Relaxed structures: Fd-3m La2Sn2O7(100) on P63mc ZnO(11-20)

1 cell of La2Sn2O7(100) on 2 of ZnO(11-20), with [01-1] along [1-101]; the film is strained by +4.6% and −2.8% in the plane and −0.6% along its normal. The learned potential PET-MAD placed the film on the substrate, for up to three pairs of terminations. DFT then relaxed up to 6 Å on each side of the interface, with the rest of the substrate held and the rest of the film rigid, and the same atoms of each slab alone.

The interface (14 La, 105 O, 14 Sn and 56 Zn atoms), relaxed in r2SCAN+rVV10:
189
Lattice="5.2019 5.5981 0 -5.2019 5.5981 0 0 0 53.76" pbc="T T F"
O 0.642 4.628 6.725
O -1.96 6.578 6.722
O 3.242 6.578 6.722
O 0.642 10.227 6.725
Zn -0.137 0.711 6.968
Zn -2.737 4.895 6.97
Zn 2.465 4.895 6.97
Zn -0.137 6.309 6.968
O 0.631 1.843 8.344
Zn 0 3.692 8.291
O -1.97 3.761 8.343
O 3.232 3.761 8.343
O 0.631 7.442 8.344
Zn -2.601 7.509 8.293
Zn 2.601 7.509 8.293
Zn 0 9.29 8.291
O 0.618 4.651 9.941
O -1.984 6.548 9.94
O 3.218 6.548 9.94
O 0.618 10.249 9.941
Zn -0.009 0.916 9.974
Zn -2.609 4.683 9.975
Zn 2.592 4.683 9.975
Zn -0.009 6.514 9.974
O 0.627 1.866 11.563
O -1.973 3.732 11.563
Zn 0.002 3.732 11.563
O 3.228 3.732 11.563
Zn -2.599 7.464 11.563
O 0.627 7.464 11.563
Zn 2.603 7.464 11.563
Zn 0.002 9.33 11.563
Zn 0.002 0.933 13.179
Zn -2.599 4.665 13.179
O 0.627 4.665 13.179
Zn 2.603 4.665 13.179
O -1.974 6.531 13.179
Zn 0.002 6.531 13.179
O 3.228 6.531 13.179
O 0.627 10.263 13.179
O 0.627 1.866 14.795
O -1.973 3.732 14.795
Zn 0.002 3.732 14.795
O 3.228 3.732 14.795
Zn -2.599 7.464 14.795
O 0.627 7.464 14.795
Zn 2.603 7.464 14.795
Zn 0.002 9.33 14.795
Zn 0.002 0.933 16.411
Zn -2.599 4.665 16.411
O 0.627 4.665 16.411
Zn 2.603 4.665 16.411
O -1.974 6.531 16.411
Zn 0.002 6.531 16.411
O 3.228 6.531 16.411
O 0.627 10.263 16.411
O 0.627 1.866 18.027
O -1.973 3.732 18.027
Zn 0.002 3.732 18.027
O 3.228 3.732 18.027
Zn -2.599 7.464 18.027
O 0.627 7.464 18.027
Zn 2.603 7.464 18.027
Zn 0.002 9.33 18.027
Zn 0.002 0.933 19.643
Zn -2.599 4.665 19.643
O 0.627 4.665 19.643
Zn 2.603 4.665 19.643
O -1.974 6.531 19.643
Zn 0.002 6.531 19.643
O 3.228 6.531 19.643
O 0.627 10.263 19.643
O 0.627 1.866 21.259
O -1.973 3.732 21.259
Zn 0.002 3.732 21.259
O 3.228 3.732 21.259
Zn -2.599 7.464 21.259
O 0.627 7.464 21.259
Zn 2.603 7.464 21.259
Zn 0.002 9.33 21.259
Zn -2.651 4.709 22.806
Zn 2.611 4.682 22.849
Zn -0.018 0.913 22.865
O 0.64 4.685 22.859
O -1.957 6.548 22.87
Zn 0.022 6.554 22.905
O 3.208 6.553 22.892
O 0.589 10.239 22.901
O 0.644 1.849 24.445
Zn 0.001 3.696 24.444
O -1.962 3.766 24.362
Zn -2.596 7.502 24.446
O 3.233 3.771 24.483
Zn 2.573 7.537 24.485
O 0.596 7.467 24.565
Zn 0.016 9.373 24.634
Zn -2.563 4.742 25.902
Zn 2.477 4.889 25.891
Zn -0.044 0.937 26.086
O 0.521 4.552 26.103
O -1.941 6.653 26.149
O 3.197 6.687 26.137
Zn 0.02 6.449 26.161
O 0.71 10.346 26.159
Zn -2.693 7.987 27.313
O -2.063 3.762 27.52
O 0.731 1.85 27.63
O 2.94 4.19 27.633
Zn -0.203 3.541 27.827
Zn 2.548 7.606 27.84
O 0.787 6.697 27.947
La -3.642 5.122 28.796
Sn 1.9 5.156 29.085
Zn -0.518 7.573 29.229
O 0.193 4.329 29.653
O 2.699 6.843 29.78
O -1.876 6.498 29.861
O 0.454 8.938 29.996
O 0.463 0.766 30.256
O 2.877 3.921 30.255
O -2.337 3.942 30.62
Sn -0.955 5.158 31.319
La 1.63 2.315 31.387
Sn 1.772 8.05 31.365
La 4.355 5.158 31.553
O 0.485 6.501 31.906
O -0.084 3.782 32.648
O -2.147 6.078 32.733
O 2.994 7.104 32.707
O 0.869 9.322 32.775
O 2.952 3.697 32.897
O 0.419 0.986 33.3
Sn -0.899 2.379 34.067
La 1.69 5.141 34.057
Sn -3.475 5.174 34.072
La -0.923 7.975 34.101
O -2.19 3.774 34.917
O 0.406 3.262 35.397
O -2.655 6.578 35.387
O 0.413 6.57 35.392
O 3.478 6.566 35.388
O 0.415 9.883 35.397
O 3.011 3.772 35.867
Sn 1.712 2.373 36.723
La -0.888 5.172 36.722
Sn 4.311 5.171 36.723
La 1.711 7.973 36.722
O 0.412 0.972 37.577
O 3.006 6.06 38.049
O -2.184 7.083 38.05
O -2.19 3.772 38.052
O 0.876 3.765 38.057
O -0.054 9.376 38.057
O 0.412 6.574 38.526
La -0.889 2.372 39.382
La -3.49 5.171 39.382
Sn 1.71 5.172 39.382
Sn -0.89 7.971 39.383
O 3.012 3.774 40.238
O 0.412 0.972 40.713
O 0.415 4.285 40.718
O -1.724 6.566 40.709
O 2.547 6.578 40.708
O 0.406 8.86 40.717
O -2.191 3.772 41.188
Sn -0.865 5.184 42.042
La 1.766 2.375 42.081
La 4.266 5.164 42.102
Sn 1.687 7.97 42.071
O 0.416 6.569 42.933
O -0.003 3.762 43.292
O -2.213 6.08 43.282
O 3.051 7.076 43.315
O 0.815 9.409 43.322
O 3.021 3.737 43.491
O 0.419 0.994 43.817
Sn -0.86 2.404 44.618
Sn -3.497 5.18 44.588
La 1.609 5.142 44.877
La -0.948 7.906 45.033
O -2.249 3.733 45.232
O 0.242 3.441 45.988
O -2.556 6.337 45.992
O 3.519 6.69 46.014
O 0.519 9.924 46.066
O 0.182 6.293 46.257
O 2.977 3.839 46.514
La -1.259 4.781 47.028
Sn 4.269 5.204 47.043

The strained slab of Fd-3m La2Sn2O7(100) alone (14 La, 49 O and 14 Sn atoms), relaxed in r2SCAN+rVV10:
77
Lattice="5.2019 5.5981 0 -5.2019 5.5981 0 0 0 32" pbc="T T F"
La -3.135 4.858 6.984
O -0.153 4.454 7.49
Sn 1.448 5.492 7.59
O 2.515 7.081 7.614
O 0.619 0.69 7.824
O 2.723 4.068 7.864
O 0.506 9.066 8.039
O -1.894 6.446 8.129
O -2.244 3.833 8.824
La 1.741 2.258 9.135
La 4.44 5.083 9.219
Sn -0.967 5.154 9.422
Sn 1.693 8.051 9.355
O 0.801 6.164 9.566
O -0.019 3.765 10.631
O 3.002 3.727 10.668
O 2.959 7.096 10.666
O -2.027 6.111 10.839
O 0.811 9.268 10.773
O 0.434 0.942 11.116
La 1.74 5.146 11.948
Sn -0.883 2.361 11.969
Sn -3.488 5.176 12.017
La -0.982 8.059 12.115
O -2.198 3.778 12.849
O 0.397 3.266 13.328
O -2.663 6.582 13.319
O 0.404 6.575 13.324
O 3.469 6.57 13.32
O 0.407 9.887 13.328
O 3.002 3.776 13.798
Sn 1.703 2.377 14.654
La -0.897 5.176 14.654
Sn 4.303 5.175 14.654
La 1.703 7.977 14.653
O 0.403 0.976 15.508
O -2.199 3.776 15.983
O 0.868 3.769 15.988
O 2.998 6.064 15.98
O -2.193 7.087 15.981
O -0.062 9.38 15.988
O 0.404 6.578 16.457
La -0.897 2.377 17.314
La -3.499 5.175 17.313
Sn 1.702 5.177 17.314
Sn -0.898 7.975 17.315
O 3.004 3.778 18.17
O 0.404 0.977 18.645
O 0.407 4.289 18.649
O -1.733 6.57 18.641
O 2.539 6.582 18.639
O 0.397 8.864 18.649
O -2.2 3.776 19.119
La 1.758 2.379 20.013
Sn -0.874 5.188 19.974
La 4.257 5.168 20.033
Sn 1.678 7.974 20.003
O 0.408 6.573 20.865
O -0.012 3.766 21.224
O -2.222 6.085 21.214
O 3.043 7.081 21.247
O 0.807 9.414 21.253
O 3.012 3.742 21.422
O 0.411 0.998 21.749
Sn -3.506 5.184 22.519
Sn -0.868 2.409 22.55
La 1.6 5.146 22.809
La -0.956 7.91 22.965
O -2.257 3.737 23.164
O 0.234 3.445 23.92
O -2.564 6.341 23.924
O 3.511 6.694 23.946
O 0.511 9.928 23.997
O 0.173 6.297 24.188
O 2.969 3.843 24.445
La -1.268 4.786 24.959
Sn 4.26 5.208 24.975

The interface (14 La, 105 O, 14 Sn and 56 Zn atoms), relaxed in r2SCAN+rVV10:
189
Lattice="5.2019 5.5981 0 -5.2019 5.5981 0 0 0 56" pbc="T T F"
O 0.642 4.628 6.986
O -1.96 6.578 6.983
O 3.242 6.578 6.983
O 0.642 10.227 6.986
Zn -0.137 0.711 7.229
Zn -2.737 4.895 7.231
Zn 2.465 4.895 7.231
Zn -0.137 6.309 7.229
O 0.631 1.843 8.605
Zn 0 3.692 8.552
O -1.97 3.761 8.604
O 3.232 3.761 8.604
O 0.631 7.442 8.605
Zn -2.601 7.509 8.554
Zn 2.601 7.509 8.554
Zn 0 9.29 8.552
Zn -0.009 0.916 10.235
Zn -2.609 4.683 10.236
O 0.618 4.651 10.202
Zn 2.592 4.683 10.236
O -1.984 6.548 10.201
Zn -0.009 6.514 10.235
O 3.218 6.548 10.201
O 0.618 10.249 10.202
O 0.627 1.866 11.824
O -1.973 3.732 11.824
Zn 0.002 3.732 11.824
O 3.228 3.732 11.824
Zn -2.599 7.464 11.824
O 0.627 7.464 11.824
Zn 2.603 7.464 11.824
Zn 0.002 9.33 11.824
Zn 0.002 0.933 13.44
Zn -2.599 4.665 13.44
O 0.627 4.665 13.44
Zn 2.603 4.665 13.44
O -1.974 6.531 13.44
Zn 0.002 6.531 13.44
O 3.228 6.531 13.44
O 0.627 10.263 13.44
O 0.627 1.866 15.056
O -1.973 3.732 15.056
Zn 0.002 3.732 15.056
O 3.228 3.732 15.056
Zn -2.599 7.464 15.056
O 0.627 7.464 15.056
Zn 2.603 7.464 15.056
Zn 0.002 9.33 15.056
Zn 0.002 0.933 16.672
Zn -2.599 4.665 16.672
O 0.627 4.665 16.672
Zn 2.603 4.665 16.672
O -1.974 6.531 16.672
Zn 0.002 6.531 16.672
O 3.228 6.531 16.672
O 0.627 10.263 16.672
O 0.627 1.866 18.288
O -1.973 3.732 18.288
Zn 0.002 3.732 18.288
O 3.228 3.732 18.288
Zn -2.599 7.464 18.288
O 0.627 7.464 18.288
Zn 2.603 7.464 18.288
Zn 0.002 9.33 18.288
Zn 0.002 0.933 19.904
Zn -2.599 4.665 19.904
O 0.627 4.665 19.904
Zn 2.603 4.665 19.904
O -1.974 6.531 19.904
Zn 0.002 6.531 19.904
O 3.228 6.531 19.904
O 0.627 10.263 19.904
O 0.627 1.866 21.52
O -1.973 3.732 21.52
Zn 0.002 3.732 21.52
O 3.228 3.732 21.52
Zn -2.599 7.464 21.52
O 0.627 7.464 21.52
Zn 2.603 7.464 21.52
Zn 0.002 9.33 21.52
Zn -0.024 0.909 23.092
Zn -2.612 4.661 23.136
O 0.625 4.666 23.134
Zn 2.597 4.651 23.136
O -1.967 6.516 23.115
Zn 0.006 6.532 23.131
O 3.209 6.52 23.135
O 0.612 10.25 23.164
O 0.632 1.875 24.658
Zn -0.03 3.729 24.742
Zn -2.603 7.444 24.713
O 0.619 7.496 24.725
Zn 2.589 7.479 24.744
O -2.002 3.741 24.753
O 3.237 3.712 24.752
Zn 0.012 9.357 24.821
Zn -0.03 0.96 26.24
O 0.603 4.688 26.326
Zn 2.548 4.729 26.277
O -1.966 6.449 26.312
Zn 0.019 6.545 26.34
O 3.22 6.547 26.358
Zn -2.604 4.572 26.453
O 0.596 10.293 26.509
O 0.77 2.055 27.649
Zn -2.509 7.535 27.754
O 3.238 3.777 27.869
O -2 3.631 28.014
Zn -0.103 3.901 27.991
O 0.536 7.406 27.956
Zn 2.456 7.434 28.021
Zn 0.046 9.195 28.06
O 2.986 6.304 29.549
La 0.163 1.035 29.582
O 0.697 4.398 29.694
Sn 2.701 4.268 29.765
O -0.358 9.758 30.03
O -2.696 7.76 30.148
O -0.724 2.354 31.164
O -3.931 5.686 31.456
O 2.783 4.673 31.738
La 2.573 7.173 31.924
La -0.018 4.289 31.961
Sn -2.672 7.123 32.088
Sn -0.206 9.979 32.096
O -1.082 8.219 32.723
O -1.756 5.691 33.215
O 1.254 9.086 33.236
O 1.32 2.55 33.331
O 4.324 5.813 33.398
O 1.176 5.86 33.37
O -1.367 2.996 33.838
Sn -2.667 4.395 34.621
La 2.523 4.477 34.602
Sn -0.059 1.645 34.66
La -0.038 7.186 34.681
O -3.968 5.831 35.485
O 0.769 3.038 35.954
O -1.373 5.32 35.964
O 3.838 6.343 35.964
O -1.366 8.628 35.96
O 1.699 8.624 35.956
O 1.232 5.83 36.434
Sn -0.067 4.43 37.29
La -2.667 7.23 37.289
Sn 2.532 7.229 37.29
La -0.067 10.03 37.289
O -1.367 3.029 38.144
O 1.239 3.543 38.617
O -3.969 5.83 38.619
O -0.903 5.823 38.624
O 3.369 5.836 38.624
O 1.227 8.118 38.616
O -1.367 8.631 39.093
La -0.067 1.631 39.949
La -2.668 4.43 39.95
Sn -0.068 7.23 39.95
Sn 2.533 4.431 39.95
O 1.233 5.832 40.806
O -1.366 3.03 41.281
O 1.699 3.026 41.277
O 3.829 5.32 41.285
O -1.364 6.343 41.285
O 0.769 8.636 41.275
O -3.97 5.83 41.755
La -0.026 4.444 42.589
Sn -2.634 7.266 42.562
Sn -0.089 10.019 42.628
La 2.495 7.21 42.654
O -1.365 8.637 43.423
O 1.245 2.559 43.847
O 1.242 5.774 43.936
O -1.798 5.878 43.867
O 4.257 5.823 44.045
O 1.168 9.13 44.072
O -1.478 2.956 44.407
Sn 0.01 1.664 45.136
Sn -2.679 4.575 45.12
La 2.516 4.248 45.415
La -0.122 7.039 45.475
O -4.026 5.838 46.061
O 0.576 2.947 46.53
O -1.365 5.094 46.478
O -1.591 8.279 46.634
O 1.335 5.732 46.811
Sn 0.11 4.584 47.991
La -2.856 7.106 48.126
O -1.085 5.838 48.938
O 1.233 3.336 49.009

The strained slab of Fd-3m La2Sn2O7(100) alone (14 La, 49 O and 14 Sn atoms), relaxed in r2SCAN+rVV10:
77
Lattice="5.2019 5.5981 0 -5.2019 5.5981 0 0 0 34.56" pbc="T T F"
O 1.192 3.365 6.903
O 3.52 5.856 6.967
La 0.122 1.502 7.781
Sn 2.342 4.593 7.91
O 1.127 5.73 9.102
O -1.154 2.688 9.266
O 1.891 2.92 9.344
O 3.829 5.084 9.413
O -3.936 5.845 9.868
La 2.58 7.038 10.431
La -0.06 4.256 10.496
Sn -2.754 7.265 10.765
Sn -0.076 10.173 10.784
O -1.262 8.547 11.498
O 1.282 9.136 11.839
O -1.8 5.823 11.86
O 1.213 2.557 12.049
O 1.214 5.771 11.967
O 4.258 5.878 12.038
O -1.382 3.04 12.479
La -0.035 7.214 13.245
Sn -0.111 1.674 13.341
Sn -2.656 4.422 13.274
La 2.481 4.454 13.324
O -3.978 5.835 14.144
O 0.759 3.041 14.614
O -1.383 5.323 14.623
O 3.828 6.346 14.623
O -1.376 8.632 14.619
O 1.689 8.628 14.615
O 1.222 5.833 15.093
Sn -0.077 4.434 15.949
La -2.677 7.234 15.949
Sn 2.522 7.232 15.95
La -0.077 10.034 15.948
O -1.377 3.033 16.803
O 1.229 3.546 17.276
O -3.979 5.833 17.279
O -0.912 5.827 17.283
O 3.36 5.839 17.284
O 1.217 8.121 17.276
O -1.376 8.635 17.752
La -0.077 1.635 18.608
La -2.678 4.434 18.609
Sn 2.523 4.435 18.61
Sn -0.078 7.234 18.609
O 1.224 5.835 19.465
O -1.376 3.034 19.94
O 1.689 3.029 19.936
O 3.819 5.323 19.944
O -1.373 6.346 19.944
O 0.759 8.639 19.934
O -3.98 5.833 20.414
La -0.035 4.447 21.249
Sn -2.644 7.269 21.221
La 2.485 7.214 21.313
Sn -0.099 10.022 21.287
O -1.374 8.641 22.082
O 1.235 2.563 22.506
O -1.808 5.882 22.527
O 1.232 5.777 22.595
O 4.248 5.827 22.704
O 1.158 9.133 22.731
O -1.488 2.96 23.066
Sn 0.001 1.667 23.795
Sn -2.688 4.579 23.779
La 2.506 4.252 24.074
La -0.132 7.043 24.135
O -4.036 5.841 24.72
O -1.375 5.098 25.137
O 0.566 2.95 25.19
O -1.601 8.282 25.293
O 1.326 5.736 25.47
Sn 0.1 4.588 26.65
La -2.866 7.11 26.786
O -1.095 5.841 27.598
O 1.223 3.34 27.669

The interface (14 La, 105 O, 14 Sn and 56 Zn atoms), relaxed in r2SCAN+rVV10:
189
Lattice="5.2019 5.5981 0 -5.2019 5.5981 0 0 0 56" pbc="T T F"
O 0.642 4.628 6.737
O -1.96 6.578 6.734
O 3.242 6.578 6.734
O 0.642 10.227 6.737
Zn -0.137 0.711 6.98
Zn -2.737 4.895 6.982
Zn 2.465 4.895 6.982
Zn -0.137 6.309 6.98
Zn 0 3.692 8.303
Zn -2.601 7.509 8.305
Zn 2.601 7.509 8.305
Zn 0 9.29 8.303
O 0.631 1.843 8.356
O -1.97 3.761 8.355
O 3.232 3.761 8.355
O 0.631 7.442 8.356
Zn -0.009 0.916 9.986
Zn -2.609 4.683 9.987
O 0.618 4.651 9.953
Zn 2.592 4.683 9.987
O -1.984 6.548 9.952
Zn -0.009 6.514 9.986
O 3.218 6.548 9.952
O 0.618 10.249 9.953
O 0.627 1.866 11.575
O -1.973 3.732 11.575
Zn 0.002 3.732 11.575
O 3.228 3.732 11.575
Zn -2.599 7.464 11.575
O 0.627 7.464 11.575
Zn 2.603 7.464 11.575
Zn 0.002 9.33 11.575
Zn 0.002 0.933 13.191
Zn -2.599 4.665 13.191
O 0.627 4.665 13.191
Zn 2.603 4.665 13.191
O -1.974 6.531 13.191
Zn 0.002 6.531 13.191
O 3.228 6.531 13.191
O 0.627 10.263 13.191
O 0.627 1.866 14.807
O -1.973 3.732 14.807
Zn 0.002 3.732 14.807
O 3.228 3.732 14.807
Zn -2.599 7.464 14.807
O 0.627 7.464 14.807
Zn 2.603 7.464 14.807
Zn 0.002 9.33 14.807
Zn 0.002 0.933 16.423
Zn -2.599 4.665 16.423
O 0.627 4.665 16.423
Zn 2.603 4.665 16.423
O -1.974 6.531 16.423
Zn 0.002 6.531 16.423
O 3.228 6.531 16.423
O 0.627 10.263 16.423
O 0.627 1.866 18.039
O -1.973 3.732 18.039
Zn 0.002 3.732 18.039
O 3.228 3.732 18.039
Zn -2.599 7.464 18.039
O 0.627 7.464 18.039
Zn 2.603 7.464 18.039
Zn 0.002 9.33 18.039
Zn 0.002 0.933 19.655
Zn -2.599 4.665 19.655
O 0.627 4.665 19.655
Zn 2.603 4.665 19.655
O -1.974 6.531 19.655
Zn 0.002 6.531 19.655
O 3.228 6.531 19.655
O 0.627 10.263 19.655
O 0.627 1.866 21.271
O -1.973 3.732 21.271
Zn 0.002 3.732 21.271
O 3.228 3.732 21.271
Zn -2.599 7.464 21.271
O 0.627 7.464 21.271
Zn 2.603 7.464 21.271
Zn 0.002 9.33 21.271
Zn 0.009 0.928 22.88
Zn -2.588 4.638 22.934
O 0.617 4.664 22.877
Zn 2.589 4.669 22.878
O -1.979 6.513 22.884
Zn -0.008 6.521 22.865
O 3.232 6.534 22.888
O 0.644 10.27 22.851
Zn -0.022 9.298 24.424
O 0.619 1.902 24.474
O 3.202 3.712 24.474
Zn -0.024 3.758 24.489
Zn -2.615 7.444 24.481
O 0.633 7.449 24.457
Zn 2.604 7.507 24.465
O -1.996 3.779 24.627
O 0.553 10.246 25.979
Zn 0.065 0.911 26.088
Zn 2.681 4.706 26.097
O 0.683 4.755 26.058
Zn -0.044 6.586 26.106
O 3.287 6.574 26.097
O -2.013 6.518 26.156
Zn -2.738 4.694 26.332
Zn 2.394 7.587 27.426
Zn 0.026 3.744 27.497
Zn -2.621 7.736 27.522
O 0.673 1.975 27.627
O 3.239 3.868 27.742
O 0.584 7.51 27.655
Zn -0.063 9.318 27.773
O -1.832 3.608 27.88
O -3.986 4.969 28.521
La -0.16 0.973 29.753
Sn -2.632 4.241 29.787
O -1.083 5.268 30.427
O 2.946 8.004 30.508
O 1.062 2.527 30.768
O -0.551 8.564 30.934
O -3.781 5.233 31.122
O 3.819 5.706 31.579
La -2.168 7.228 31.772
La 0.212 4.176 32.179
Sn 0.008 9.895 32.311
Sn 2.67 7.15 32.372
O 1.373 8.492 33.152
O -1.21 5.706 33.412
O 1.734 5.705 33.45
O -1.172 2.512 33.458
O -1.28 8.988 33.595
O -4.433 5.626 33.679
O 1.335 2.954 34.052
La -2.584 4.422 34.823
Sn 0.061 1.549 34.871
Sn 2.631 4.312 34.891
La -0.035 7.123 34.869
O 3.927 5.738 35.713
O -0.809 2.944 36.183
O 1.332 5.226 36.192
O -3.879 6.249 36.193
O -1.74 8.531 36.184
O 1.325 8.535 36.188
O -1.273 5.736 36.663
Sn 0.026 4.337 37.519
Sn -2.573 7.136 37.519
La 2.626 7.137 37.518
La 0.026 9.937 37.517
O 1.326 2.936 38.373
O -1.28 3.449 38.846
O 3.928 5.736 38.848
O -1.268 8.024 38.845
O -3.411 5.742 38.853
O 0.862 5.73 38.853
O 1.326 8.538 39.322
La 0.026 1.538 40.178
Sn -2.574 4.338 40.179
La 2.627 4.337 40.178
Sn 0.027 7.137 40.178
O -1.275 5.738 41.034
O -1.74 2.933 41.505
O 1.325 2.937 41.509
O -3.87 5.226 41.513
O 1.323 6.25 41.513
O -0.809 8.542 41.504
O 3.929 5.736 41.984
La -2.517 7.119 42.836
Sn 2.6 7.142 42.826
Sn 0.028 9.912 42.803
La 0.033 4.416 42.887
O 1.323 8.548 43.638
O 1.911 5.6 43.996
O -1.258 8.972 44.084
O -1.384 2.498 44.265
O -4.32 5.689 44.293
O -1.354 5.695 44.275
O 1.265 2.888 44.575
Sn -0.035 1.552 45.382
Sn 2.678 4.287 45.367
La -2.783 4.132 45.54
La -0.385 7.211 45.922
O 4.009 5.72 46.216
O 1.301 5.247 46.536
O -1.981 8.536 46.721
O 1.616 8.045 46.974
O -1.443 5.237 47.182
O -0.342 2.434 47.26
Sn 0.15 4.283 47.841
La 2.724 6.493 48.029
O 1.203 5.126 49.227

The strained slab of Fd-3m La2Sn2O7(100) alone (14 La, 49 O and 14 Sn atoms), relaxed in r2SCAN+rVV10:
77
Lattice="5.2019 5.5981 0 -5.2019 5.5981 0 0 0 34.56" pbc="T T F"
O -3.803 5.079 6.895
La -0.133 0.863 8.097
Sn -2.762 4.242 8.286
O -1.172 5.195 8.943
O 2.931 8 8.883
O 0.986 2.431 9.155
O -0.607 8.509 9.402
O -3.898 5.21 9.594
O 3.795 5.698 9.92
La -2.22 7.175 10.189
La 0.151 4.103 10.595
Sn 2.625 7.112 10.753
Sn -0.081 9.856 10.765
O 1.329 8.448 11.556
O 1.708 5.653 11.839
O -1.231 2.453 11.873
O -1.261 5.659 11.852
O -1.356 8.941 12.034
O -4.517 5.569 12.132
O 1.267 2.913 12.491
Sn -0.006 1.508 13.306
Sn 2.564 4.272 13.325
La -2.643 4.38 13.251
La -0.088 7.079 13.291
O 3.864 5.701 14.144
O -0.873 2.907 14.614
O 1.268 5.189 14.623
O -3.943 6.212 14.623
O -1.804 8.493 14.615
O 1.261 8.497 14.619
O -1.337 5.699 15.093
Sn -0.038 4.299 15.949
Sn -2.637 7.098 15.949
La 2.562 7.099 15.949
La -0.037 9.899 15.948
O 1.262 2.899 16.803
O -1.344 3.412 17.276
O -3.474 5.705 17.284
O 0.798 5.692 17.283
O 3.864 5.699 17.278
O -1.332 7.987 17.276
O 1.262 8.501 17.752
La -0.038 1.5 18.608
Sn -2.638 4.3 18.61
La 2.563 4.299 18.609
Sn -0.037 7.099 18.609
O -1.338 5.701 19.465
O -1.804 2.895 19.936
O 1.261 2.899 19.94
O -3.934 5.189 19.944
O 1.259 6.212 19.944
O -0.873 8.505 19.934
O 3.865 5.699 20.414
Sn -0.036 9.875 21.233
La -0.031 4.378 21.318
La -2.581 7.082 21.267
Sn 2.536 7.104 21.257
O 1.259 8.51 22.068
O 1.847 5.563 22.427
O -1.322 8.935 22.515
O -1.448 2.46 22.696
O -4.383 5.652 22.723
O -1.417 5.657 22.705
O 1.201 2.85 23.005
Sn -0.099 1.514 23.813
Sn 2.615 4.25 23.797
La -2.847 4.094 23.971
La -0.448 7.173 24.353
O 3.945 5.682 24.647
O 1.237 5.209 24.966
O -2.045 8.498 25.151
O 1.553 8.007 25.404
O -1.507 5.199 25.613
O -0.405 2.396 25.691
Sn 0.086 4.246 26.272
La 2.66 6.455 26.46
O 1.139 5.089 27.658
